Relaxed structures from a DFT study of the gas-phase ligand exchange In(CH3)3 + SiCl4 → In(CH3)2Cl + SiCl3CH3

They can include metastable forms and fragments. Learned potentials proposed many of the starting structures.

The products' complex (3 C, 4 Cl, 9 H, 1 In and 1 Si atoms, singlet), relaxed in ωB97X-D3(BJ):
18
pbc="F F F"
In -0.383 -0.083 -1.534
C 1.223 -1.452 -1.241
H 1.389 -2.063 -2.141
H 2.146 -0.901 -1.012
H 0.993 -2.131 -0.406
C -2.326 -0.076 -2.392
H -2.262 0.177 -3.462
H -2.823 -1.052 -2.291
H -2.931 0.694 -1.892
C 1.59 0.513 1.879
H 1.854 -0.551 1.783
H 1.732 1.022 0.914
H 2.244 0.977 2.632
Cl -0.446 -0.179 4.239
Si -0.151 0.686 2.422
Cl 0.362 2.146 -1.141
Cl -0.778 2.603 2.507
Cl -1.431 -0.328 1.138
